Relaxed structures from a DFT study of these cases, among others:
- the reaction In(C2H5)* + F* + C2H6(g) → In(C2H5)2* + HF(g) at a top In atom (originally bonded to 6 F) on InF3(01-12)
- the reaction In(C2H5)2* + F* → In vacancy + InF(C2H5)2(g) at a top In atom (originally bonded to 6 F) on InF3(01-12)
- the reaction In* + 3 F* → In vacancy + InF3(g) at a top In atom (originally bonded to 6 F) on InF3(01-12)
- the reaction In* + 3 F* + 2 C2H6(g) → In vacancy + InF(C2H5)2(g) + 2 HF(g) at a top In atom (originally bonded to 6 F) on InF3(01-12)
- the vacancy left by removing a top In atom (originally bonded to 6 F) and 3 F on InF3(01-12)
- the etch reaction InF3(s) + 2 C2H6(g) → InF(C2H5)2(g) + 2 HF(g) of bulk InF3 (R-3c)
- gaseous InF(C2H5)2
- the reaction In(C2H5)* + F* + Zn(C2H5)2(g) → In(C2H5)2* + ZnF(C2H5)(g) at a top In atom (originally bonded to 6 F) on InF3(01-12)

They can include metastable forms and reference structures, such as a clean host or a free molecule. Learned potentials proposed many of the starting structures, and made any amorphous part.

A slab (C4F70H10In24), relaxed in r2SCAN+rVV10 with the first 24 atoms held:
108
Lattice="11.4597 0 0 5.7299 10.2496 0 0 0 30" pbc="T T F"
F 4.925 1.24 6.003
F 10.655 1.24 6.003
F 7.801 6.435 6
F 13.531 6.436 6
F 10.554 8.828 6.565
F 16.284 8.828 6.565
F 7.689 9.105 6.56
F 13.419 9.105 6.56
F 5.389 3.709 6.727
F 11.118 3.709 6.727
F 2.524 3.971 6.723
F 8.254 3.971 6.723
In 0.406 0.037 7.272
In 6.136 0.037 7.272
F 1.966 1.437 7.312
F 7.696 1.437 7.312
In 3.796 2.465 7.317
In 9.526 2.465 7.317
In 6.662 5.218 7.319
In 12.392 5.218 7.319
F 4.825 6.239 7.313
F 10.555 6.239 7.314
In 9 7.645 7.278
In 14.73 7.645 7.277
F 4.706 0.962 8.477
F 10.518 1.086 8.513
F 7.54 6.734 8.452
F 13.256 6.745 8.452
F 9.404 3.493 9.085
F 15.371 8.328 9.135
F 12.464 9.511 9.107
F 3.751 3.277 9.236
F 6.59 4.323 9.188
F 12.423 4.296 9.18
F 9.608 8.352 9.157
F 6.767 9.689 9.193
F 8.679 0.897 10.341
F 14.527 5.872 10.563
F 8.754 6.04 10.643
F 5.909 6.797 10.55
F 11.618 6.802 10.648
F 2.976 0.882 10.741
F 6.016 1.735 10.667
F 11.741 1.851 10.702
In 9.81 2.56 10.871
In 6.962 5.107 11.092
In 12.678 5.068 11.112
In 15.543 7.579 11.103
In 12.719 10.203 11.059
In 1.164 0.055 11.24
In 4.167 2.519 11.153
In 9.814 7.713 11.15
F 10.739 4.36 11.3
F 8.073 3.441 11.539
F 13.727 8.452 11.517
F 16.57 9.333 11.499
F 5.154 4.261 11.632
F 10.892 9.41 11.594
F 2.409 3.455 11.739
F 8.036 8.65 11.769
F 9.747 1.645 12.727
F 4.57 6.623 12.937
F 4.486 1.595 13.023
F 7.405 5.753 13.029
F 13.231 5.829 12.997
F 7.309 0.413 13.067
F 10.218 7.021 13.09
F 0.817 0.833 13.226
F 11.879 3.649 13.327
F 6.605 3.22 13.66
F 15.258 8.894 13.706
In 10.923 2.116 14.333
F 3.689 3.701 14.444
In 13.277 4.513 14.632
F 12.509 8.234 14.718
F 9.335 3.516 14.772
In 7.58 4.685 14.801
In 13.792 9.86 14.833
In 5.214 2.254 14.863
In 4.421 7.278 14.89
H 7.148 9.779 14.929
In 10.616 7.329 15.103
F 9.909 9.269 15.073
H 7.373 8.078 15.317
F 9.702 0.839 15.388
F 11.675 5.56 15.41
F 5.983 6.082 15.381
F 8.825 6.182 15.431
F 6.628 0.845 15.617
F 12.416 2.804 15.624
F 14.462 5.954 15.571
H 5.81 8.903 15.651
C 6.931 9.008 15.668
F 6.397 3.567 16.116
F 3.872 1.54 16.167
F 14.843 8.562 16.18
F 10.46 7.693 17.092
C 7.37 9.373 17.071
In 9.506 9.771 17.231
H 1.13 0.024 17.423
H 7.151 8.573 17.781
H 12.04 9.923 17.977
H 5.707 2.134 18.088
C 5.426 0.015 18.521
C 5.558 1.473 18.942
H 11.055 9.603 19.385
H 4.673 1.826 19.475
H 6.415 1.613 19.609

A slab (C4F70H10In24), relaxed in r2SCAN+rVV10 with the first 24 atoms held:
108
Lattice="11.4597 0 0 5.7299 10.2496 0 0 0 30" pbc="T T F"
F 4.925 1.24 6.003
F 10.655 1.24 6.003
F 7.801 6.435 6
F 13.531 6.436 6
F 10.554 8.828 6.565
F 16.284 8.828 6.565
F 7.689 9.105 6.56
F 13.419 9.105 6.56
F 5.389 3.709 6.727
F 11.118 3.709 6.727
F 2.524 3.971 6.723
F 8.254 3.971 6.723
In 0.406 0.037 7.272
In 6.136 0.037 7.272
F 1.966 1.437 7.312
F 7.696 1.437 7.312
In 3.796 2.465 7.317
In 9.526 2.465 7.317
In 6.662 5.218 7.319
In 12.392 5.218 7.319
F 4.825 6.239 7.313
F 10.555 6.239 7.314
In 9 7.645 7.278
In 14.73 7.645 7.277
F 13.262 6.744 8.449
F 4.684 0.949 8.469
F 10.553 1.073 8.514
F 7.599 6.681 8.483
F 9.621 8.369 9.125
F 15.322 8.42 9.107
F 6.773 9.574 9.129
F 12.516 9.592 9.115
F 3.69 3.288 9.215
F 9.451 3.354 9.204
F 6.597 4.309 9.171
F 12.315 4.323 9.205
F 5.778 6.824 10.407
F 8.745 0.907 10.564
F 5.968 1.817 10.617
F 14.458 5.904 10.568
F 11.595 6.764 10.601
F 2.92 0.896 10.713
F 8.785 5.969 10.733
F 11.596 1.711 11.018
In 6.877 5.187 11.046
In 15.455 7.638 11.05
In 6.931 0.045 11.085
In 4.108 2.561 11.145
In 9.727 2.619 11.148
In 12.662 5.065 11.143
In 9.833 7.709 11.099
In 6.895 10.186 11.112
F 10.801 9.509 11.448
F 5.02 4.369 11.498
F 13.669 8.544 11.515
F 16.561 9.32 11.544
F 7.937 3.523 11.614
F 7.966 8.506 11.571
F 2.288 3.392 11.678
F 10.811 4.294 11.654
F 6.938 6.073 12.903
F 7.279 0.71 13.011
F 4.464 1.717 13.015
F 4.124 6.914 12.985
F 12.967 5.737 13.091
F 10.222 7.406 13.082
F 9.585 2.165 13.199
H 0.981 0.137 13.319
H 8.474 9.983 13.537
F 6.223 3.662 13.705
F 12.007 3.12 13.913
C 1.879 0.202 14.004
F 15.572 9.563 14.01
H 2.071 1.27 14.102
F 13.211 8.47 14.291
F 10.488 5.193 14.396
F 3.158 3.616 14.47
In 8.097 0.168 14.852
In 4.932 2.548 14.894
In 10.169 3.199 14.925
In 12.924 4.745 14.934
In 6.796 5.331 14.852
In 15.121 7.682 14.87
F 8.257 6.734 15.075
In 10.3 7.236 15.155
H 6.962 8.733 15.152
F 10.356 9.302 15.171
C 7.22 9.777 15.311
F 8.327 4 15.433
F 5.543 6.936 15.36
F 6.548 1.326 15.531
F 14.531 5.889 15.648
H 0.622 0.017 15.759
F 9.436 1.493 15.786
F 12.111 6.499 15.796
F 5.573 4.19 16.091
F 3.787 1.604 16.222
F 11.66 3.749 16.322
F 14.576 9.07 16.346
In 8.827 9.792 16.797
F 9.667 7.633 17.043
H 10.621 9.914 18.721
H 3.924 2.016 18.798
C 9.545 10.091 18.797
C 3.511 1.206 19.401
H 9.137 9.275 19.395
H 2.437 1.383 19.492
H 3.938 1.293 20.404

A slab (C4F70H10In24), relaxed in r2SCAN+rVV10 with the first 24 atoms held:
108
Lattice="11.4597 0 0 5.7299 10.2496 0 0 0 30" pbc="T T F"
F 4.925 1.24 6.003
F 10.655 1.24 6.003
F 7.801 6.435 6
F 13.531 6.436 6
F 10.554 8.828 6.565
F 16.284 8.828 6.565
F 7.689 9.105 6.56
F 13.419 9.105 6.56
F 5.389 3.709 6.727
F 11.118 3.709 6.727
F 2.524 3.971 6.723
F 8.254 3.971 6.723
In 0.406 0.037 7.272
In 6.136 0.037 7.272
F 1.966 1.437 7.312
F 7.696 1.437 7.312
In 3.796 2.465 7.317
In 9.526 2.465 7.317
In 6.662 5.218 7.319
In 12.392 5.218 7.319
F 4.825 6.239 7.313
F 10.555 6.239 7.314
In 9 7.645 7.278
In 14.73 7.645 7.277
F 7.531 6.751 8.445
F 4.684 0.948 8.465
F 10.554 1.063 8.518
F 13.269 6.739 8.451
F 9.567 8.425 9.128
F 6.766 9.51 9.103
F 12.471 9.568 9.116
F 3.702 3.264 9.24
F 9.4 3.331 9.182
F 12.411 4.289 9.17
F 6.579 4.366 9.211
F 15.386 8.331 9.151
F 8.722 0.871 10.525
F 11.566 6.789 10.474
F 14.525 5.905 10.584
F 8.72 5.99 10.598
F 5.882 6.849 10.62
F 2.935 0.882 10.741
F 5.901 1.763 10.681
F 11.7 1.71 10.893
In 6.907 10.159 11.046
In 6.921 0.007 11.08
In 9.786 2.562 11.091
In 6.916 5.125 11.147
In 12.662 5.127 11.08
In 9.799 7.673 11.058
In 4.071 2.581 11.196
In 15.496 7.636 11.158
F 10.763 4.353 11.336
F 13.633 8.469 11.42
F 7.997 3.438 11.636
F 5.064 4.335 11.607
F 10.846 9.374 11.595
F 2.281 3.474 11.73
F 8.015 8.583 11.698
F 16.613 9.35 11.659
F 13.052 5.997 12.94
F 7.179 0.678 13.014
F 9.901 1.824 13.006
F 4.466 6.829 13.026
F 10.113 6.922 12.958
F 4.269 1.755 13.096
F 7.357 5.809 13.065
F 11.725 3.781 13.577
F 14.837 9.058 13.679
F 6.287 3.428 13.78
F 0.864 1.125 14.404
F 8.839 9.223 14.513
F 3.303 3.899 14.609
F 11.892 8.731 14.587
In 10.745 2.405 14.846
In 12.969 4.963 14.755
In 13.464 10.106 14.844
In 7.284 4.868 14.932
In 10.086 7.702 14.865
In 4.834 2.497 14.983
F 9.09 3.796 15.006
In 4.32 7.66 14.958
F 5.718 6.182 15.425
F 11.403 6.209 15.429
F 5.826 8.923 15.388
F 9.202 1.172 15.511
F 14.291 6.325 15.546
F 8.572 6.405 15.541
F 6.212 1.023 15.612
F 3.42 1.512 16.054
F 12.036 3.624 16.055
F 6.081 3.705 16.246
F 14.434 8.828 16.183
In 1.611 0.111 16.25
H 10.357 9.442 16.517
H 10.812 1.856 17.158
H 10.303 7.756 17.22
H 7.942 7.944 17.211
C 9.944 8.801 17.309
C 11.59 1.171 17.522
C 8.422 8.891 17.458
H 11.012 0.317 17.895
H 10.481 9.15 18.195
H 12.896 2.739 18.28
H 8.159 9.109 18.495
C 12.35 1.871 18.65
H 1.621 1.202 19.113
H 11.68 2.214 19.444

A slab (C4F70H10In24), relaxed in r2SCAN+rVV10 with the first 24 atoms held:
108
Lattice="11.4597 0 0 5.7299 10.2496 0 0 0 30" pbc="T T F"
F 4.925 1.24 6.003
F 10.655 1.24 6.003
F 7.801 6.435 6
F 13.531 6.436 6
F 10.554 8.828 6.565
F 16.284 8.828 6.565
F 7.689 9.105 6.56
F 13.419 9.105 6.56
F 5.389 3.709 6.727
F 11.118 3.709 6.727
F 2.524 3.971 6.723
F 8.254 3.971 6.723
In 0.406 0.037 7.272
In 6.136 0.037 7.272
F 1.966 1.437 7.312
F 7.696 1.437 7.312
In 3.796 2.465 7.317
In 9.526 2.465 7.317
In 6.662 5.218 7.319
In 12.392 5.218 7.319
F 4.825 6.239 7.313
F 10.555 6.239 7.314
In 9 7.645 7.278
In 14.73 7.645 7.277
F 13.243 6.763 8.442
F 4.678 0.938 8.463
F 10.606 1.095 8.534
F 7.582 6.695 8.47
F 15.346 8.412 9.109
F 6.757 9.44 9.063
F 12.514 9.599 9.115
F 3.695 3.277 9.218
F 9.442 3.339 9.208
F 6.596 4.348 9.194
F 12.308 4.337 9.204
F 9.561 8.367 9.162
F 8.737 0.917 10.537
F 5.822 6.88 10.491
F 2.866 0.932 10.639
F 5.94 1.828 10.629
F 14.44 5.936 10.552
F 11.55 6.794 10.635
F 8.731 6.031 10.752
In 6.859 10.183 10.959
In 6.921 0.059 11.081
F 11.594 1.704 11.053
In 12.642 5.099 11.137
In 6.857 5.185 11.1
In 15.457 7.652 11.067
In 4.083 2.568 11.173
In 9.713 2.618 11.164
In 9.79 7.746 11.164
F 4.982 4.396 11.478
F 13.669 8.56 11.488
F 10.792 9.528 11.457
F 7.92 3.515 11.632
F 10.791 4.302 11.626
F 16.575 9.352 11.559
F 2.264 3.414 11.657
F 7.981 8.682 11.731
F 7.289 0.71 12.997
F 4.396 1.685 13.025
F 7.035 6.035 12.971
F 4.125 6.896 12.977
F 12.962 5.711 13.088
F 10.126 7.385 13.141
F 9.575 2.128 13.194
F 6.077 3.693 13.721
F 11.97 3.087 13.897
F 15.584 9.522 14.044
F 13.222 8.451 14.223
F 10.43 5.151 14.412
F 3.101 3.511 14.505
In 8.09 0.13 14.844
In 4.88 2.491 14.939
In 10.151 3.15 14.938
In 12.912 4.691 14.924
In 6.76 5.302 14.914
In 15.091 7.638 14.878
In 10.261 7.162 15.224
F 8.224 6.673 15.327
F 5.533 6.942 15.336
F 10.386 9.207 15.283
F 8.272 3.907 15.373
F 6.539 1.294 15.491
F 14.561 5.81 15.609
F 12.157 6.476 15.701
F 9.417 1.447 15.797
H 7.418 9.273 16.023
F 5.557 4.132 16.146
F 3.841 1.505 16.319
F 11.637 3.725 16.321
F 14.498 9.012 16.349
C 7.523 9.521 17.084
H 1.363 0.267 17.222
F 10 7.423 17.221
In 9.643 9.704 17.39
H 5.766 8.401 17.715
H 12.266 9.654 17.703
H 7.277 7.493 17.829
H 6.05 1.905 17.994
C 6.831 8.481 17.958
C 11.508 10.026 18.4
C 6.071 1.209 18.833
H 6.898 8.732 19.018
H 7.06 1.287 19.295
H 11.524 9.342 19.251
H 5.344 1.567 19.565

A slab (C4F70H10In24), relaxed in r2SCAN+rVV10 with the first 24 atoms held:
108
Lattice="11.4597 0 0 5.7299 10.2496 0 0 0 30" pbc="T T F"
F 4.925 1.24 6.003
F 10.655 1.24 6.003
F 7.801 6.435 6
F 13.531 6.436 6
F 10.554 8.828 6.565
F 16.284 8.828 6.565
F 7.689 9.105 6.56
F 13.419 9.105 6.56
F 5.389 3.709 6.727
F 11.118 3.709 6.727
F 2.524 3.971 6.723
F 8.254 3.971 6.723
In 0.406 0.037 7.272
In 6.136 0.037 7.272
F 1.966 1.437 7.312
F 7.696 1.437 7.312
In 3.796 2.465 7.317
In 9.526 2.465 7.317
In 6.662 5.218 7.319
In 12.392 5.218 7.319
F 4.825 6.239 7.313
F 10.555 6.239 7.314
In 9 7.645 7.278
In 14.73 7.645 7.277
F 4.692 0.959 8.465
F 10.436 0.982 8.474
F 7.58 6.695 8.473
F 13.319 6.689 8.482
F 15.397 8.375 9.098
F 6.787 9.61 9.148
F 12.466 9.554 9.108
F 3.682 3.279 9.24
F 9.512 3.398 9.168
F 6.658 4.267 9.157
F 12.335 4.299 9.19
F 9.617 8.343 9.151
F 8.706 0.901 10.531
F 5.849 6.75 10.458
F 11.736 1.765 10.607
F 8.862 5.909 10.63
F 11.561 6.726 10.562
F 3.036 0.856 10.745
F 5.917 1.738 10.67
F 14.553 5.856 10.656
In 9.865 2.553 11.035
In 6.992 5.104 11.04
In 12.691 5.081 11.089
In 15.539 7.637 11.051
In 9.811 7.662 11.135
In 12.671 10.234 11.073
In 4.093 2.571 11.186
In 6.936 10.245 11.152
F 13.642 8.421 11.299
F 5.176 4.276 11.532
F 8.101 3.453 11.61
F 8.017 8.549 11.642
F 10.879 9.354 11.626
F 16.57 9.363 11.563
F 10.923 4.198 11.719
F 2.274 3.401 11.765
F 7.237 6.12 12.833
F 10.076 1.658 12.886
F 7.006 0.711 13.018
F 4.442 6.981 12.986
F 1.212 0.651 13.136
F 12.932 5.749 13.054
F 10.197 7.007 13.101
F 4.371 1.908 13.178
F 14.429 9.065 13.613
F 6.634 3.757 13.78
F 3.867 4.463 13.821
F 12.105 3.102 14.437
In 11.187 1.189 14.555
In 13.442 4.64 14.744
In 4.989 2.992 14.848
In 7.187 5.513 14.802
F 5.509 9.299 14.78
F 8.137 7.503 14.937
In 15.517 7.813 14.857
F 11.733 8.673 14.901
In 13.22 10.199 14.885
F 9.156 5.195 15.227
In 10.314 7.052 15.158
H 2.995 1.079 15.341
F 9.182 1.149 15.264
H 10.003 10.093 15.45
F 5.669 6.719 15.503
F 6.219 1.435 15.551
F 11.809 5.676 15.566
F 14.388 6.277 15.609
F 3.176 3.325 15.906
C 3.454 0.325 15.98
F 6.089 4.258 16.14
F 14.297 8.936 16.176
F 0.584 0.968 16.352
In 7.668 9.168 16.503
F 9.777 7.756 16.944
H 4.66 1.637 17.302
C 3.88 0.871 17.352
H 5.401 8.48 17.744
H 3.037 1.328 17.874
H 6.538 7.137 17.869
H 4.286 0.073 17.978
C 6.439 8.218 17.971
C 6.827 8.685 19.375
H 6.708 9.764 19.491
H 7.864 8.437 19.609
H 6.2 8.207 20.132

A slab (C4F70H10In24), relaxed in r2SCAN+rVV10 with the first 24 atoms held:
108
Lattice="11.4597 0 0 5.7299 10.2496 0 0 0 30" pbc="T T F"
F 4.925 1.24 6.003
F 10.655 1.24 6.003
F 7.801 6.435 6
F 13.531 6.436 6
F 10.554 8.828 6.565
F 16.284 8.828 6.565
F 7.689 9.105 6.56
F 13.419 9.105 6.56
F 5.389 3.709 6.727
F 11.118 3.709 6.727
F 2.524 3.971 6.723
F 8.254 3.971 6.723
In 0.406 0.037 7.272
In 6.136 0.037 7.272
F 1.966 1.437 7.312
F 7.696 1.437 7.312
In 3.796 2.465 7.317
In 9.526 2.465 7.317
In 6.662 5.218 7.319
In 12.392 5.218 7.319
F 4.825 6.239 7.313
F 10.555 6.239 7.314
In 9 7.645 7.278
In 14.73 7.645 7.277
F 4.694 0.962 8.462
F 10.43 0.974 8.469
F 7.599 6.679 8.484
F 13.307 6.698 8.48
F 15.409 8.344 9.11
F 9.623 8.362 9.138
F 6.778 9.58 9.133
F 12.463 9.557 9.113
F 3.715 3.31 9.226
F 9.489 3.39 9.179
F 6.649 4.278 9.168
F 12.327 4.315 9.195
F 8.717 0.9 10.523
F 5.876 6.761 10.525
F 3.027 0.865 10.619
F 5.962 1.757 10.628
F 11.731 1.779 10.572
F 11.556 6.733 10.625
F 8.838 5.936 10.701
F 14.551 5.87 10.67
In 9.864 2.549 11.048
In 1.218 0.016 11.114
In 6.985 5.089 11.058
In 12.698 5.073 11.102
In 15.542 7.645 11.082
In 9.804 7.702 11.113
In 12.68 10.248 11.081
In 4.113 2.553 11.155
F 13.645 8.43 11.312
F 5.182 4.263 11.581
F 7.999 8.551 11.636
F 10.88 9.373 11.621
F 16.598 9.36 11.563
F 2.291 3.395 11.73
F 8.11 3.46 11.671
F 10.91 4.212 11.706
F 10.116 1.617 12.871
F 7.073 0.691 13.03
F 4.377 1.726 13.028
F 7.171 5.875 12.998
F 4.447 6.908 12.999
F 1.303 0.715 13.067
F 12.926 5.728 13.082
F 10.027 7.094 13.136
F 14.539 9.067 13.602
F 6.505 3.277 13.929
F 3.874 4.185 13.929
F 12.019 3.193 14.297
In 11.319 1.204 14.517
F 5.533 9.357 14.689
In 13.451 4.61 14.768
In 6.882 5.046 14.849
F 11.982 8.598 14.777
In 15.63 7.817 14.858
In 13.378 10.226 14.889
In 4.693 2.482 14.971
In 10.477 7.173 15.11
F 9.327 1.202 15.292
F 3.631 0.762 15.402
F 8.741 5.804 15.356
F 14.404 6.298 15.522
F 5.767 6.643 15.471
F 11.734 5.641 15.585
F 6.283 1.232 15.732
F 2.936 3.287 16.048
F 5.722 3.974 16.192
F 14.45 8.951 16.188
F 0.883 1.265 16.254
H 7.009 8.296 16.329
F 9.786 8.325 16.544
In 2.629 0.116 17.246
C 6.978 8.721 17.329
H 5.987 9.163 17.467
H 4.239 2.196 17.93
H 5.756 0.135 17.996
H 8.279 7.241 18.249
H 6.564 6.836 18.33
C 7.282 7.663 18.382
C 3.968 1.288 18.473
C 5.203 0.48 18.872
H 3.413 1.617 19.355
H 7.229 8.064 19.397
H 5.891 1.078 19.477
H 10.67 9.846 19.456

A slab (C4F70H10In24), relaxed in r2SCAN+rVV10 with the first 24 atoms held:
108
Lattice="11.4597 0 0 5.7299 10.2496 0 0 0 30" pbc="T T F"
F 4.925 1.24 6.003
F 10.655 1.24 6.003
F 7.801 6.435 6
F 13.531 6.436 6
F 10.554 8.828 6.565
F 16.284 8.828 6.565
F 7.689 9.105 6.56
F 13.419 9.105 6.56
F 5.389 3.709 6.727
F 11.118 3.709 6.727
F 2.524 3.971 6.723
F 8.254 3.971 6.723
In 0.406 0.037 7.272
In 6.136 0.037 7.272
F 1.966 1.437 7.312
F 7.696 1.437 7.312
In 3.796 2.465 7.317
In 9.526 2.465 7.317
In 6.662 5.218 7.319
In 12.392 5.218 7.319
F 4.825 6.239 7.313
F 10.555 6.239 7.314
In 9 7.645 7.278
In 14.73 7.645 7.277
F 4.674 0.962 8.468
F 10.483 1.032 8.483
F 7.621 6.668 8.488
F 13.299 6.711 8.473
F 9.526 3.497 9.108
F 15.364 8.379 9.094
F 12.447 9.532 9.099
F 6.783 9.602 9.132
F 3.763 3.385 9.191
F 6.584 4.348 9.23
F 12.328 4.358 9.233
F 9.668 8.303 9.153
F 8.688 0.962 10.329
F 5.698 6.594 10.357
F 5.976 1.813 10.533
F 2.989 0.862 10.607
F 11.719 1.818 10.612
F 14.49 5.821 10.683
F 8.809 5.976 10.834
F 11.624 6.753 10.762
In 9.821 2.597 10.944
In 6.979 0.056 11.024
In 4.113 2.519 11.039
In 15.5 7.597 11.035
In 1.167 0.032 11.132
In 12.667 5.015 11.212
In 6.94 5.147 11.164
In 9.854 7.735 11.166
F 7.985 3.415 11.442
F 13.726 8.558 11.378
F 16.577 9.3 11.431
F 8.062 8.652 11.603
F 10.898 9.476 11.568
F 2.333 3.323 11.68
F 10.836 4.222 11.715
F 5.165 4.178 11.94
F 6.853 6.584 12.717
F 9.852 1.722 12.774
F 7.201 0.789 12.945
F 4.622 1.831 12.949
F 4.115 6.875 12.992
F 1.005 0.604 13.12
F 12.931 5.427 13.234
F 10.088 7.258 13.191
F 7.09 4.277 13.658
F 13.222 8.433 13.907
F 15.659 9.542 13.952
In 5.335 3.309 14.214
In 10.88 1.116 14.455
F 11.678 3.034 14.5
F 3.344 3.639 14.461
In 7.028 6.239 14.733
In 14.988 7.774 14.799
In 7.302 0.065 14.891
F 8.069 8.129 14.971
In 12.988 4.563 15.153
F 11.165 9.367 15.163
F 8.928 1.334 15.286
F 6.199 1.81 15.318
F 5.51 7.495 15.347
In 10.156 7.516 15.252
F 8.892 5.741 15.356
F 11.659 6.169 15.532
F 5.664 4.87 15.577
H 3.606 0.831 15.697
F 14.404 6.059 15.67
F 0.269 0.205 16.023
F 14.082 9.073 16.216
C 3.233 0.931 16.721
H 2.547 1.779 16.757
F 12.999 3.765 16.93
F 9.654 8.032 17.125
In 7.776 9.444 17.097
H 4.953 1.996 17.53
H 6.719 7.035 17.565
H 16.13 8.646 17.59
H 5.055 0.243 17.708
C 4.369 1.092 17.728
C 6.661 7.954 18.16
C 5.215 8.317 18.475
H 3.992 1.181 18.749
H 4.673 7.469 18.902
H 7.235 7.748 19.067
H 5.161 9.138 19.193
